Relaxed structures from a DFT study of cyclo[C(CHCH2)CHCHCHCH] adsorbed on Ir(211)

They can include metastable forms and reference structures, such as a clean host or a free molecule. Learned potentials proposed many of the starting structures, and made any amorphous part.

A slab (C7H7Ir72), relaxed in rev-vdW-DF2 with the first 36 atoms held:
86
Lattice="10.5678 0 0 -2.1136 10.3543 0 0 0 25" pbc="T T F"
Ir 9.511 0.863 6
Ir 7.397 2.589 6
Ir 5.284 4.314 6
Ir 3.17 6.04 6
Ir 1.057 7.766 6
Ir -1.057 9.492 6
Ir 3.523 0 6.788
Ir 1.409 1.726 6.788
Ir -0.705 3.451 6.788
Ir 7.75 5.177 6.788
Ir 5.636 6.903 6.788
Ir 3.523 8.629 6.788
Ir 5.988 0.863 7.575
Ir 3.875 2.589 7.575
Ir 1.761 4.314 7.575
Ir -0.352 6.04 7.575
Ir 8.102 7.766 7.575
Ir 5.988 9.492 7.575
Ir 0 0 8.363
Ir 8.454 1.726 8.363
Ir 6.341 3.451 8.363
Ir 4.227 5.177 8.363
Ir 2.114 6.903 8.363
Ir 0 8.629 8.363
Ir 2.466 0.863 9.151
Ir 0.352 2.589 9.151
Ir 8.806 4.314 9.151
Ir 6.693 6.04 9.151
Ir 4.579 7.766 9.151
Ir 2.466 9.492 9.151
Ir 7.045 0 9.938
Ir 4.932 1.726 9.938
Ir 2.818 3.451 9.938
Ir 0.705 5.177 9.938
Ir -1.409 6.903 9.938
Ir 7.045 8.629 9.938
Ir 9.491 0.847 10.712
Ir 7.378 2.569 10.722
Ir 5.268 4.294 10.717
Ir 3.152 6.022 10.716
Ir 1.044 7.744 10.717
Ir -1.068 9.472 10.709
Ir 1.392 1.709 11.454
Ir 9.841 3.437 11.46
Ir 7.733 5.158 11.455
Ir 5.618 6.886 11.453
Ir 3.508 8.61 11.456
Ir 1.4 10.332 11.455
Ir 6.024 0.844 12.304
Ir 3.898 2.59 12.259
Ir 1.756 4.335 12.257
Ir -0.378 6.067 12.298
Ir 8.11 7.771 12.261
Ir 5.995 9.496 12.292
Ir 0.013 0.027 13.078
Ir 8.465 1.735 13.132
Ir 4.223 5.185 13.146
Ir 0.004 8.636 13.117
Ir 6.348 3.447 13.151
Ir 2.107 6.905 13.154
Ir 6.665 5.992 13.743
Ir 2.456 0.86 13.77
Ir 0.352 2.586 13.777
Ir 8.802 4.3 13.787
Ir 4.543 7.75 13.756
Ir 2.433 9.482 13.779
Ir 4.843 1.674 14.505
Ir 2.762 3.387 14.498
Ir 0.664 5.099 14.511
Ir 7.018 8.58 14.528
Ir 9.113 6.869 14.602
Ir 4.876 10.322 14.619
H -1.63 10.304 16.058
C 8.469 9.332 16.202
C -1.347 8.077 16.404
C 8.231 7.043 16.619
C 6.896 7.709 16.565
C 7.076 9.153 16.559
C 6.066 10.226 16.56
H 8.592 0.878 16.683
C 4.663 10.032 16.749
H 5.969 7.204 16.834
H -0.328 8.072 16.793
H 4.28 9.032 16.974
H 6.206 0.49 17.203
H 8.395 6.131 17.193

A slab (C7H7Ir72), relaxed in rev-vdW-DF2 with the first 36 atoms held:
86
Lattice="10.5678 0 0 -2.1136 10.3543 0 0 0 25" pbc="T T F"
Ir 9.511 0.863 6
Ir 7.397 2.589 6
Ir 5.284 4.314 6
Ir 3.17 6.04 6
Ir 1.057 7.766 6
Ir -1.057 9.492 6
Ir 3.523 0 6.788
Ir 1.409 1.726 6.788
Ir -0.705 3.451 6.788
Ir 7.75 5.177 6.788
Ir 5.636 6.903 6.788
Ir 3.523 8.629 6.788
Ir 5.988 0.863 7.575
Ir 3.875 2.589 7.575
Ir 1.761 4.314 7.575
Ir -0.352 6.04 7.575
Ir 8.102 7.766 7.575
Ir 5.988 9.492 7.575
Ir 0 0 8.363
Ir 8.454 1.726 8.363
Ir 6.341 3.451 8.363
Ir 4.227 5.177 8.363
Ir 2.114 6.903 8.363
Ir 0 8.629 8.363
Ir 2.466 0.863 9.151
Ir 0.352 2.589 9.151
Ir 8.806 4.314 9.151
Ir 6.693 6.04 9.151
Ir 4.579 7.766 9.151
Ir 2.466 9.492 9.151
Ir 7.045 0 9.938
Ir 4.932 1.726 9.938
Ir 2.818 3.451 9.938
Ir 0.705 5.177 9.938
Ir -1.409 6.903 9.938
Ir 7.045 8.629 9.938
Ir 9.498 0.84 10.717
Ir 7.386 2.569 10.709
Ir 5.263 4.298 10.712
Ir 3.151 6.021 10.722
Ir 1.041 7.745 10.717
Ir -1.076 9.473 10.716
Ir 1.393 1.707 11.456
Ir 9.854 3.429 11.455
Ir 7.732 5.16 11.454
Ir 5.613 6.888 11.46
Ir 3.505 8.61 11.455
Ir 1.39 10.337 11.453
Ir 5.995 0.868 12.261
Ir 3.881 2.592 12.292
Ir 1.796 4.295 12.303
Ir -0.33 6.041 12.259
Ir 8.095 7.786 12.257
Ir 5.961 9.519 12.298
Ir 8.456 1.732 13.118
Ir 6.353 3.478 13.079
Ir 4.237 5.185 13.131
Ir -0.006 8.636 13.146
Ir 10.559 0.002 13.154
Ir 2.119 6.897 13.15
Ir 2.437 9.442 13.742
Ir 2.427 0.847 13.755
Ir 0.317 2.578 13.779
Ir 8.795 4.311 13.77
Ir 6.691 6.036 13.777
Ir 4.574 7.75 13.786
Ir 4.902 1.676 14.527
Ir 0.614 5.125 14.505
Ir 9.101 6.838 14.498
Ir 7.004 8.55 14.511
Ir 2.759 3.418 14.619
Ir 4.882 10.319 14.602
H 6.807 3.391 16.074
C 6.338 2.418 16.213
C 7.09 1.162 16.413
C 6.099 0.127 16.616
C 4.764 0.792 16.557
C 4.943 2.236 16.562
C 3.933 3.31 16.565
C 2.529 3.117 16.744
H 4.347 4.314 16.7
H 3.835 0.285 16.813
H 8.106 1.156 16.808
H 2.142 2.117 16.961
H 1.957 3.929 17.198
H 4.146 9.565 17.184

A slab (C7H7Ir72), relaxed in rev-vdW-DF2 with the first 36 atoms held:
86
Lattice="10.5678 0 0 -2.1136 10.3543 0 0 0 25" pbc="T T F"
Ir 9.511 0.863 6
Ir 7.397 2.589 6
Ir 5.284 4.314 6
Ir 3.17 6.04 6
Ir 1.057 7.766 6
Ir -1.057 9.492 6
Ir 3.523 0 6.788
Ir 1.409 1.726 6.788
Ir -0.705 3.451 6.788
Ir 7.75 5.177 6.788
Ir 5.636 6.903 6.788
Ir 3.523 8.629 6.788
Ir 5.988 0.863 7.575
Ir 3.875 2.589 7.575
Ir 1.761 4.314 7.575
Ir -0.352 6.04 7.575
Ir 8.102 7.766 7.575
Ir 5.988 9.492 7.575
Ir 0 0 8.363
Ir 8.454 1.726 8.363
Ir 6.341 3.451 8.363
Ir 4.227 5.177 8.363
Ir 2.114 6.903 8.363
Ir 0 8.629 8.363
Ir 2.466 0.863 9.151
Ir 0.352 2.589 9.151
Ir 8.806 4.314 9.151
Ir 6.693 6.04 9.151
Ir 4.579 7.766 9.151
Ir 2.466 9.492 9.151
Ir 7.045 0 9.938
Ir 4.932 1.726 9.938
Ir 2.818 3.451 9.938
Ir 0.705 5.177 9.938
Ir -1.409 6.903 9.938
Ir 7.045 8.629 9.938
Ir 9.497 0.846 10.721
Ir 7.385 2.572 10.72
Ir 5.268 4.3 10.726
Ir 3.16 6.026 10.722
Ir 1.046 7.751 10.722
Ir -1.07 9.475 10.721
Ir 9.849 3.434 11.444
Ir 1.397 1.702 11.455
Ir 7.732 5.162 11.451
Ir 5.611 6.893 11.476
Ir 3.504 8.604 11.502
Ir 1.398 10.327 11.475
Ir 5.982 0.871 12.258
Ir 3.907 2.581 12.29
Ir 1.777 4.312 12.256
Ir -0.353 6.05 12.254
Ir 8.093 7.775 12.257
Ir 5.991 9.5 12.277
Ir 8.46 1.733 13.139
Ir 6.351 3.447 13.143
Ir 4.232 5.171 13.144
Ir 2.108 6.887 13.131
Ir -0.017 8.627 13.136
Ir 8.434 10.346 13.142
Ir 2.412 0.866 13.759
Ir 0.326 2.577 13.772
Ir 8.801 4.294 13.771
Ir 6.707 6 13.762
Ir 2.417 9.464 13.837
Ir 4.585 7.737 13.87
Ir 2.724 3.402 14.503
Ir 0.644 5.103 14.499
Ir 9.132 6.818 14.501
Ir 4.899 10.35 14.494
Ir 4.831 1.669 14.588
Ir 7.033 8.522 14.568
C 2.502 9.467 15.996
C 4.636 7.983 16.085
C 3.971 9.29 16.222
C 4.331 0.533 16.382
H 4.028 7.119 16.395
C 6.096 7.945 16.386
H 1.827 8.678 16.351
C 6.662 0.209 16.616
C 5.567 1.192 16.693
H 6.441 6.952 16.698
H 3.362 0.835 16.78
H 6.438 8.71 17.105
H 7.602 0.344 17.153
H 5.657 2.125 17.249

A slab (C7H7Ir72), relaxed in rev-vdW-DF2 with the first 36 atoms held:
86
Lattice="10.5678 0 0 -2.1136 10.3543 0 0 0 25" pbc="T T F"
Ir 9.511 0.863 6
Ir 7.397 2.589 6
Ir 5.284 4.314 6
Ir 3.17 6.04 6
Ir 1.057 7.766 6
Ir -1.057 9.492 6
Ir 3.523 0 6.788
Ir 1.409 1.726 6.788
Ir -0.705 3.451 6.788
Ir 7.75 5.177 6.788
Ir 5.636 6.903 6.788
Ir 3.523 8.629 6.788
Ir 5.988 0.863 7.575
Ir 3.875 2.589 7.575
Ir 1.761 4.314 7.575
Ir -0.352 6.04 7.575
Ir 8.102 7.766 7.575
Ir 5.988 9.492 7.575
Ir 0 0 8.363
Ir 8.454 1.726 8.363
Ir 6.341 3.451 8.363
Ir 4.227 5.177 8.363
Ir 2.114 6.903 8.363
Ir 0 8.629 8.363
Ir 2.466 0.863 9.151
Ir 0.352 2.589 9.151
Ir 8.806 4.314 9.151
Ir 6.693 6.04 9.151
Ir 4.579 7.766 9.151
Ir 2.466 9.492 9.151
Ir 7.045 0 9.938
Ir 4.932 1.726 9.938
Ir 2.818 3.451 9.938
Ir 0.705 5.177 9.938
Ir -1.409 6.903 9.938
Ir 7.045 8.629 9.938
Ir 9.498 0.844 10.713
Ir 7.38 2.575 10.72
Ir 5.273 4.297 10.719
Ir 3.157 6.022 10.722
Ir 1.042 7.746 10.723
Ir -1.067 9.473 10.72
Ir 1.398 1.708 11.449
Ir 9.839 3.431 11.456
Ir 7.721 5.165 11.484
Ir 5.63 6.869 11.482
Ir 3.508 8.606 11.45
Ir 1.396 10.332 11.455
Ir 6.007 0.868 12.266
Ir 3.889 2.59 12.256
Ir 1.756 4.329 12.254
Ir -0.371 6.07 12.287
Ir 8.103 7.773 12.277
Ir 5.997 9.493 12.26
Ir 0.011 0.005 13.119
Ir 8.454 1.713 13.138
Ir 6.339 3.441 13.145
Ir 4.226 5.176 13.143
Ir 0.003 8.639 13.146
Ir 2.102 6.907 13.152
Ir 4.508 7.764 13.746
Ir 2.451 0.853 13.771
Ir 0.35 2.566 13.773
Ir 8.826 4.262 13.763
Ir 2.462 9.49 13.789
Ir 6.689 5.974 13.878
Ir 4.857 1.671 14.505
Ir 2.763 3.379 14.499
Ir 0.684 5.08 14.5
Ir 6.98 8.615 14.517
Ir 9.149 6.813 14.585
Ir 4.876 10.288 14.566
C 6.803 5.966 16.076
C 6.247 7.31 16.289
H 6.243 5.088 16.415
C 8.259 6.094 16.421
C 7.099 9.663 16.448
H 5.185 7.492 16.457
C 5.776 10.335 16.513
H 7.99 10.295 16.504
C 7.3 8.244 16.614
C 8.573 7.479 16.659
H 7.967 1.04 16.794
H 8.818 5.26 16.846
H 5.038 9.813 17.142
H -1.11 7.849 17.177

A slab (C7H7Ir72), relaxed in rev-vdW-DF2 with the first 36 atoms held:
86
Lattice="10.5678 0 0 -2.1136 10.3543 0 0 0 25" pbc="T T F"
Ir 9.511 0.863 6
Ir 7.397 2.589 6
Ir 5.284 4.314 6
Ir 3.17 6.04 6
Ir 1.057 7.766 6
Ir -1.057 9.492 6
Ir 3.523 0 6.788
Ir 1.409 1.726 6.788
Ir -0.705 3.451 6.788
Ir 7.75 5.177 6.788
Ir 5.636 6.903 6.788
Ir 3.523 8.629 6.788
Ir 5.988 0.863 7.575
Ir 3.875 2.589 7.575
Ir 1.761 4.314 7.575
Ir -0.352 6.04 7.575
Ir 8.102 7.766 7.575
Ir 5.988 9.492 7.575
Ir 0 0 8.363
Ir 8.454 1.726 8.363
Ir 6.341 3.451 8.363
Ir 4.227 5.177 8.363
Ir 2.114 6.903 8.363
Ir 0 8.629 8.363
Ir 2.466 0.863 9.151
Ir 0.352 2.589 9.151
Ir 8.806 4.314 9.151
Ir 6.693 6.04 9.151
Ir 4.579 7.766 9.151
Ir 2.466 9.492 9.151
Ir 7.045 0 9.938
Ir 4.932 1.726 9.938
Ir 2.818 3.451 9.938
Ir 0.705 5.177 9.938
Ir -1.409 6.903 9.938
Ir 7.045 8.629 9.938
Ir 9.495 0.843 10.712
Ir 7.38 2.572 10.716
Ir 5.27 4.295 10.718
Ir 3.156 6.021 10.719
Ir 1.042 7.742 10.723
Ir -1.068 9.47 10.715
Ir 1.394 1.705 11.453
Ir 9.84 3.427 11.458
Ir 7.732 5.159 11.462
Ir 5.624 6.879 11.46
Ir 3.505 8.608 11.451
Ir 1.394 10.326 11.461
Ir 6.008 0.869 12.269
Ir 3.889 2.59 12.256
Ir 1.755 4.337 12.26
Ir -0.37 6.066 12.289
Ir 8.107 7.782 12.29
Ir 5.991 9.5 12.262
Ir 0.013 0.017 13.112
Ir 8.451 1.723 13.135
Ir 0.006 8.636 13.139
Ir 6.343 3.445 13.152
Ir 4.232 5.18 13.153
Ir 2.116 6.91 13.153
Ir 2.453 0.857 13.773
Ir 0.349 2.571 13.774
Ir 8.8 4.284 13.775
Ir 6.679 5.999 13.772
Ir 4.56 7.743 13.765
Ir 2.467 9.485 13.785
Ir 4.857 1.665 14.505
Ir 2.761 3.381 14.498
Ir 0.666 5.079 14.501
Ir 7.016 8.611 14.52
Ir 9.14 6.829 14.592
Ir 4.862 10.259 14.567
H 9.846 0.192 16.308
C 6.949 9.788 16.408
C 8.83 8.047 16.477
H -0.924 8.774 16.511
C 7.409 8.441 16.64
C 5.579 10.292 16.572
C 8.928 6.654 16.816
H 7.642 0.978 16.917
C 6.702 7.252 17.105
H 4.903 9.638 17.141
H -0.731 6.178 17.185
C 7.59 6.207 17.191
H 5.628 7.198 17.273
H 7.336 5.18 17.448
